Relaxed structures from a DFT study of CO adsorbed on Si-terminated tetragonal WSi2(112)

They can include metastable forms and reference structures, such as a clean host or a free molecule. Learned potentials proposed many of the starting structures, and made any amorphous part.

A slab (COSi60W24), relaxed in rev-vdW-DF2 with the first 48 atoms held:
86
Lattice="12.8777 0 0 -3.2607 9.6582 0 0 0 25" pbc="T T F"
Si 3.079 3.092 6
Si 9.518 3.092 6
Si -0.154 6.311 6
Si 6.285 6.311 6
Si 3.051 9.531 6
Si 9.49 9.531 6
Si 5.51 2.3 6.67
Si 11.949 2.3 6.67
Si 2.276 5.519 6.67
Si 8.715 5.519 6.67
Si -0.957 8.739 6.67
Si 5.482 8.739 6.67
W 1.479 1.485 7.322
W 7.918 1.485 7.322
W 4.685 4.705 7.322
W 11.124 4.705 7.322
W 1.451 7.924 7.322
W 7.89 7.924 7.322
Si 3.887 0.671 7.973
Si 10.326 0.671 7.973
Si 0.654 3.89 7.973
Si 7.093 3.89 7.973
Si 3.86 7.109 7.973
Si 10.299 7.109 7.973
Si 3.085 3.098 8.643
Si 9.524 3.098 8.643
Si -0.148 6.317 8.643
Si 6.29 6.317 8.643
Si 3.057 9.537 8.643
Si 9.496 9.537 8.643
W 5.493 2.283 9.294
W 11.932 2.283 9.294
W 2.26 5.503 9.294
W 8.699 5.503 9.294
W -0.973 8.722 9.294
W 5.465 8.722 9.294
Si 1.462 1.468 9.946
Si 7.901 1.468 9.946
Si 4.668 4.688 9.946
Si 11.107 4.688 9.946
Si 1.435 7.907 9.946
Si 7.874 7.907 9.946
Si 3.893 0.676 10.616
Si 10.332 0.676 10.616
Si 0.66 3.896 10.616
Si 7.099 3.896 10.616
Si 3.866 7.115 10.616
Si 10.304 7.115 10.616
W 3.059 3.092 11.282
W 9.522 3.091 11.269
W -0.15 6.295 11.304
W 6.282 6.305 11.269
W 3.043 9.526 11.268
W 9.488 9.538 11.272
Si 5.496 2.313 11.891
Si 11.938 2.291 11.932
Si 2.297 5.489 11.906
Si 8.715 5.513 11.882
Si -0.967 8.733 11.89
Si 5.476 8.738 11.88
Si 1.427 7.948 12.679
Si 7.856 7.901 12.749
Si 1.455 1.474 12.752
Si 7.885 1.463 12.754
Si 4.665 4.707 12.81
Si 11.093 4.683 12.76
W 10.333 0.682 13.147
W 3.924 0.689 13.172
W 7.128 3.923 13.18
W 3.916 7.173 13.165
W 10.326 7.151 13.186
W 0.711 3.914 13.326
Si 3.155 3.081 13.874
Si 9.468 3.106 13.882
Si -0.252 6.327 13.914
Si 6.263 6.318 13.884
Si 3.046 9.524 13.878
Si 9.432 9.547 13.885
Si 5.656 2.272 14.421
Si 8.654 5.704 14.401
Si 2.101 6.053 14.386
Si 5.517 8.832 14.422
Si -1.085 9.02 14.406
Si 11.739 2.358 14.498
C 0.858 3.763 15.339
O 0.991 3.73 16.497

A slab (COSi60W24), relaxed in rev-vdW-DF2 with the first 48 atoms held:
86
Lattice="12.8777 0 0 -3.2607 9.6582 0 0 0 25" pbc="T T F"
Si 3.079 3.092 6
Si 9.518 3.092 6
Si -0.154 6.311 6
Si 6.285 6.311 6
Si 3.051 9.531 6
Si 9.49 9.531 6
Si 5.51 2.3 6.67
Si 11.949 2.3 6.67
Si 2.276 5.519 6.67
Si 8.715 5.519 6.67
Si -0.957 8.739 6.67
Si 5.482 8.739 6.67
W 1.479 1.485 7.322
W 7.918 1.485 7.322
W 4.685 4.705 7.322
W 11.124 4.705 7.322
W 1.451 7.924 7.322
W 7.89 7.924 7.322
Si 3.887 0.671 7.973
Si 10.326 0.671 7.973
Si 0.654 3.89 7.973
Si 7.093 3.89 7.973
Si 3.86 7.109 7.973
Si 10.299 7.109 7.973
Si 3.085 3.098 8.643
Si 9.524 3.098 8.643
Si -0.148 6.317 8.643
Si 6.29 6.317 8.643
Si 3.057 9.537 8.643
Si 9.496 9.537 8.643
W 5.493 2.283 9.294
W 11.932 2.283 9.294
W 2.26 5.503 9.294
W 8.699 5.503 9.294
W -0.973 8.722 9.294
W 5.465 8.722 9.294
Si 1.462 1.468 9.946
Si 7.901 1.468 9.946
Si 4.668 4.688 9.946
Si 11.107 4.688 9.946
Si 1.435 7.907 9.946
Si 7.874 7.907 9.946
Si 3.893 0.676 10.616
Si 10.332 0.676 10.616
Si 0.66 3.896 10.616
Si 7.099 3.896 10.616
Si 3.866 7.115 10.616
Si 10.304 7.115 10.616
W 3.066 3.096 11.304
W 9.519 3.091 11.271
W -0.15 6.293 11.283
W 6.279 6.301 11.27
W 3.047 9.526 11.271
W 9.486 9.537 11.268
Si 5.505 2.288 11.89
Si 11.937 2.294 11.94
Si 2.25 5.534 11.903
Si 8.714 5.516 11.882
Si -0.953 8.733 11.888
Si 5.479 8.734 11.882
Si 7.906 1.449 12.745
Si 4.721 4.681 12.675
Si 1.449 1.455 12.759
Si 11.103 4.687 12.772
Si 1.45 7.895 12.787
Si 7.871 7.89 12.762
W 10.333 0.683 13.143
W 3.924 0.697 13.181
W 7.129 3.924 13.186
W 10.318 7.148 13.172
W 3.921 7.164 13.166
W 0.686 3.94 13.327
Si 3.111 2.991 13.907
Si 9.523 3.07 13.882
Si 6.301 6.284 13.885
Si -0.16 6.351 13.877
Si 3.065 9.472 13.889
Si 9.488 9.511 13.879
Si 5.814 2.146 14.401
Si 2.823 5.339 14.379
Si 8.847 5.51 14.403
Si 5.694 8.672 14.419
Si -0.875 8.767 14.42
Si 11.907 2.162 14.524
C 0.623 3.988 15.351
O 0.654 4.082 16.512

A slab (COSi60W24), relaxed in rev-vdW-DF2 with the first 48 atoms held:
86
Lattice="12.8777 0 0 -3.2607 9.6582 0 0 0 25" pbc="T T F"
Si 3.079 3.092 6
Si 9.518 3.092 6
Si -0.154 6.311 6
Si 6.285 6.311 6
Si 3.051 9.531 6
Si 9.49 9.531 6
Si 5.51 2.3 6.67
Si 11.949 2.3 6.67
Si 2.276 5.519 6.67
Si 8.715 5.519 6.67
Si -0.957 8.739 6.67
Si 5.482 8.739 6.67
W 1.479 1.485 7.322
W 7.918 1.485 7.322
W 4.685 4.705 7.322
W 11.124 4.705 7.322
W 1.451 7.924 7.322
W 7.89 7.924 7.322
Si 3.887 0.671 7.973
Si 10.326 0.671 7.973
Si 0.654 3.89 7.973
Si 7.093 3.89 7.973
Si 3.86 7.109 7.973
Si 10.299 7.109 7.973
Si 3.085 3.098 8.643
Si 9.524 3.098 8.643
Si -0.148 6.317 8.643
Si 6.29 6.317 8.643
Si 3.057 9.537 8.643
Si 9.496 9.537 8.643
W 5.493 2.283 9.294
W 11.932 2.283 9.294
W 2.26 5.503 9.294
W 8.699 5.503 9.294
W -0.973 8.722 9.294
W 5.465 8.722 9.294
Si 1.462 1.468 9.946
Si 7.901 1.468 9.946
Si 4.668 4.688 9.946
Si 11.107 4.688 9.946
Si 1.435 7.907 9.946
Si 7.874 7.907 9.946
Si 3.893 0.676 10.616
Si 10.332 0.676 10.616
Si 0.66 3.896 10.616
Si 7.099 3.896 10.616
Si 3.866 7.115 10.616
Si 10.304 7.115 10.616
W 3.072 3.087 11.274
W 9.521 3.093 11.294
W -0.153 6.305 11.268
W 6.281 6.309 11.28
W 3.05 9.53 11.274
W 9.484 9.525 11.277
Si 8.706 5.523 11.843
Si 5.495 2.298 11.875
Si 11.943 2.291 11.882
Si 2.267 5.519 11.879
Si -0.958 8.736 11.877
Si 5.475 8.735 11.879
Si 7.901 1.444 12.744
Si 11.135 4.692 12.705
Si 1.467 1.445 12.754
Si 4.665 4.669 12.764
Si 1.436 7.888 12.763
Si 7.879 7.892 12.752
W 3.915 0.702 13.186
W 10.36 0.703 13.19
W 0.677 3.921 13.181
W 7.116 3.921 13.188
W 3.887 7.142 13.178
W 10.33 7.131 13.177
Si 3.08 3.046 13.89
Si 9.476 3.014 13.902
Si -0.149 6.26 13.888
Si 6.284 6.25 13.901
Si 3.061 9.475 13.896
Si 9.499 9.46 13.896
Si -0.673 2.168 14.376
Si 5.747 2.182 14.361
Si 2.486 5.427 14.383
Si 8.96 5.369 14.381
Si -0.753 8.638 14.37
Si 5.711 8.625 14.377
C 8.976 4.999 16.202
O 9.066 4.837 17.341

A slab (COSi60W24), relaxed in rev-vdW-DF2 with the first 48 atoms held:
86
Lattice="12.8777 0 0 -3.2607 9.6582 0 0 0 25" pbc="T T F"
Si 3.079 3.092 6
Si 9.518 3.092 6
Si -0.154 6.311 6
Si 6.285 6.311 6
Si 3.051 9.531 6
Si 9.49 9.531 6
Si 5.51 2.3 6.67
Si 11.949 2.3 6.67
Si 2.276 5.519 6.67
Si 8.715 5.519 6.67
Si -0.957 8.739 6.67
Si 5.482 8.739 6.67
W 1.479 1.485 7.322
W 7.918 1.485 7.322
W 4.685 4.705 7.322
W 11.124 4.705 7.322
W 1.451 7.924 7.322
W 7.89 7.924 7.322
Si 3.887 0.671 7.973
Si 10.326 0.671 7.973
Si 0.654 3.89 7.973
Si 7.093 3.89 7.973
Si 3.86 7.109 7.973
Si 10.299 7.109 7.973
Si 3.085 3.098 8.643
Si 9.524 3.098 8.643
Si -0.148 6.317 8.643
Si 6.29 6.317 8.643
Si 3.057 9.537 8.643
Si 9.496 9.537 8.643
W 5.493 2.283 9.294
W 11.932 2.283 9.294
W 2.26 5.503 9.294
W 8.699 5.503 9.294
W -0.973 8.722 9.294
W 5.465 8.722 9.294
Si 1.462 1.468 9.946
Si 7.901 1.468 9.946
Si 4.668 4.688 9.946
Si 11.107 4.688 9.946
Si 1.435 7.907 9.946
Si 7.874 7.907 9.946
Si 3.893 0.676 10.616
Si 10.332 0.676 10.616
Si 0.66 3.896 10.616
Si 7.099 3.896 10.616
Si 3.866 7.115 10.616
Si 10.304 7.115 10.616
W 3.078 3.092 11.272
W 9.517 3.093 11.297
W -0.156 6.302 11.27
W 6.285 6.299 11.304
W 3.045 9.532 11.268
W 9.484 9.527 11.282
Si 5.483 2.289 11.878
Si 11.947 2.287 11.883
Si 2.276 5.51 11.881
Si 8.702 5.539 11.895
Si -0.962 8.737 11.873
Si 5.486 8.733 11.889
Si 7.888 1.487 12.715
Si 4.653 4.702 12.749
Si 11.153 4.672 12.65
Si 1.408 7.894 12.746
Si 1.459 1.456 12.762
Si 7.891 7.905 12.787
W 3.913 0.69 13.171
W 10.351 0.711 13.182
W 0.69 3.923 13.185
W 7.146 3.93 13.241
W 10.345 7.125 13.183
W 3.859 7.155 13.176
Si 9.521 3.033 13.924
Si 3.074 3.095 13.88
Si -0.188 6.283 13.888
Si 6.166 6.514 13.929
Si 3.011 9.529 13.871
Si 9.486 9.492 13.9
Si 12.101 2.248 14.392
Si 5.511 2.34 14.385
Si 2.212 5.695 14.405
Si -0.876 8.76 14.38
Si 5.35 9.004 14.423
Si 9.255 5.323 14.545
C 7.186 5.232 14.833
O 8.07 5.453 15.841
